Relaxed structures: amorphous Si57Al43 oxide

A learned potential made each cell by melting and quenching, and DFT then relaxed it at 0 K.

A cell of the glass, with its volume free (Al16O66Si21), relaxed in r2SCAN+rVV10:
103
Lattice="10.871 0 0 0 10.871 0 0 0 10.871" pbc="T T T"
Al 5.563 10.201 0.137
O 10.274 8.932 0.167
Si 3.238 5.24 0.271
Al 8.94 7.79 0.481
O 1.606 10.343 0.743
O 9.635 6.16 0.93
Si 1.81 1.142 1.138
O 0.28 1.577 1.114
Al 0.248 5.281 1.054
O 1.892 5.509 1.081
O 2.354 7.926 1.11
Si 7.3 2.237 1.349
Al 10.126 2.908 1.269
O 4.38 4.749 1.321
Al 7.882 5.337 1.31
O 5.435 0.388 1.475
O 8.473 3.465 1.528
O 7.641 7.2 1.591
O 8.279 0.995 1.859
Si 2.218 9.245 1.962
O 6.072 2.812 2.209
O 0.092 4.032 2.384
O 2.624 1.23 2.502
O 3.599 9.666 2.524
Si 5.276 4.192 2.56
Al 4.205 0.405 2.685
O 6.551 5.282 2.772
O 0.958 9.214 2.923
Al 6.829 7.047 3.123
Si 8.411 0.137 3.236
O 8.233 9.357 3.246
O 9.994 0.21 3.717
O 4.391 3.774 3.821
O 5.509 7.883 3.769
Si 0.089 4.123 4.046
Si 0.214 9.936 4.124
O 7.34 0.787 4.202
O 4.504 0.549 4.439
O 9.527 4.71 4.36
O 1.316 5.031 4.534
O 8.139 7.086 4.453
O 0.361 2.605 4.618
O 3.449 6.483 4.602
Si 8.713 8.629 4.671
O 10.345 8.666 4.802
Si 4.381 7.773 4.91
O 1.339 10.825 4.966
O 3.42 9.012 5.095
Al 6.004 0.87 5.245
Al 4.009 3.083 5.376
Si 1.121 1.545 5.548
Si 2.508 5.559 5.517
Al 8.644 5.639 5.554
Al 3.233 10.649 5.6
O 2.719 1.797 5.692
O 5.667 2.511 5.94
O 8.255 9.511 5.886
O 7.563 4.39 6.143
O 3.295 4.377 6.241
O 5.18 7.453 6.326
O 8.036 1.673 6.643
O 9.983 6.083 6.624
Si 7.099 2.988 6.709
O 1.801 6.44 6.711
O 6.14 10.765 6.695
O 0.239 1.169 6.856
O 7.776 6.984 7.049
Al 7.916 10.809 6.954
O 3.523 10.505 7.303
Si 0.49 6.088 7.537
Si 6.208 7.137 7.494
Al 5.045 10.164 7.954
O 0.5 4.585 8.214
Al 9.096 6.72 8.226
O 6.775 3.159 8.329
O 5.94 5.867 8.4
O 6.157 8.612 8.385
Si 0.361 1.381 8.462
O 8.315 10.184 8.52
O 1.734 2.188 8.624
O 10.777 7.072 8.674
O 4.386 2.392 8.9
O 9.998 2.392 8.872
O 8.845 4.939 8.86
Si 10.187 3.985 9.139
Al 7.006 4.747 9.177
O 0.311 0.004 9.323
Si 7.509 9.083 9.339
O 5.675 0.149 9.37
Al 5.95 1.895 9.364
Si 2.973 2.614 9.56
O 8.344 7.662 9.588
O 1.826 8.693 9.647
O 2.882 4.14 10.024
O 3.608 6.569 10.251
Si 0.654 9.618 10.297
Si 3.085 8.07 10.518
O 4.284 9.122 10.497
O 7.021 2.052 10.68
O 10.598 3.996 10.737
O 6.935 4.927 10.839
O 2.789 1.67 10.867
O 7.149 9.403 10.868

A cell of the glass, with its volume free (Al16O66Si21), relaxed in r2SCAN+rVV10:
103
Lattice="11.0114 0 0 0 11.0114 0 0 0 11.0114" pbc="T T T"
O 6.638 5.928 0.016
O 4.292 3.325 0.097
O 4.805 7.911 0.133
Si 5.157 9.546 0.441
O 1.703 3.327 0.454
O 3.055 5.676 0.49
O 10.727 7.488 0.536
Al 9.167 0.377 0.737
Al 3.093 7.45 0.701
O 3.747 10.023 1.119
Si 3.89 4.408 1.161
O 6.373 9.532 1.439
O 2.103 1.168 1.533
Al 9.834 3.42 1.567
O 9.13 9.871 1.713
O 8.783 4.934 1.752
Al 10.113 8.352 1.845
O 8.979 1.839 1.899
O 5.095 5.079 2.02
Si 1.728 2.686 2.092
Si 3.2 0.149 2.178
O 8.495 7.509 2.307
O 3.121 3.609 2.422
O 2.691 7.665 2.35
O 0.251 3.182 2.47
Al 7.655 9.123 2.47
O 6.836 3.126 2.711
O 4.4 1.035 2.78
Si 8.487 6.011 2.992
Si 7.984 2.104 3.199
Si 6.027 4.451 3.155
O 0.207 8.251 3.169
O 2.375 10.33 3.322
O 7.043 5.615 3.635
Si 1.652 7.702 3.553
O 7.355 0.751 3.718
Al 3.929 2.387 3.782
O 2.166 2.148 3.933
O 9.63 5.948 4.073
O 8.936 2.928 4.221
O 7.493 9.255 4.163
O 5.02 3.827 4.309
O 1.627 6.303 4.447
Si 2.445 10.126 4.923
Si 7.623 10.657 4.933
Al 0.05 5.684 4.951
O 2.119 8.497 4.991
O 0.278 3.994 5.065
Si 9.993 3.123 5.434
O 3.975 10.185 5.377
O 4.577 1.703 5.474
Al 1.451 1.98 5.516
O 8.99 10.995 5.612
O 1.472 0.112 5.752
O 10.735 1.746 5.841
Al 5.369 3.227 5.978
O 6.433 10.848 6.009
Si 4.901 0.22 6.161
O 6.996 3.014 6.34
O 0.134 6.729 6.427
Al 1.956 7.126 6.351
O 10.636 9.244 6.54
Al 10.482 11.009 6.491
O 2.241 2.947 6.685
O 9.362 3.927 6.681
O 4.538 4.146 7.105
Si 10.313 7.898 7.237
O 2.446 5.693 7.294
Si 7.964 3.633 7.448
Si 2.983 4.14 7.426
O 8.81 7.386 7.485
O 2.238 8.352 7.587
O 4.496 0.186 7.698
O 7.435 5.098 7.965
O 10.498 0.375 8.185
Si 7.926 6.528 8.529
O 8.29 2.609 8.637
O 11.01 7.904 8.804
O 6.673 7.436 9.01
Si 1.561 8.677 8.99
O 2.765 3.961 9.063
Si 4.844 0.543 9.237
O 5.965 1.695 9.211
O 4.375 6.157 9.341
Si 0.376 0.521 9.493
O 1.054 2.048 9.467
O 1.409 10.193 9.453
Al 2.668 5.74 9.585
O 0.815 5.374 9.731
O 8.958 6.087 9.786
O 3.502 1.019 9.921
Si 7.381 2.081 9.911
O 5.381 10.219 10.021
Al 10.651 6.633 10.102
Si 5.632 6.75 10.096
O 2.224 7.676 10.14
Al 0.508 3.633 10.171
Al 2.911 2.575 10.265
O 7.922 0.759 10.638
O 10.663 0.409 10.929
O 7.318 3.352 10.88
O 9.944 3.802 10.888
Al 8.082 4.884 10.997
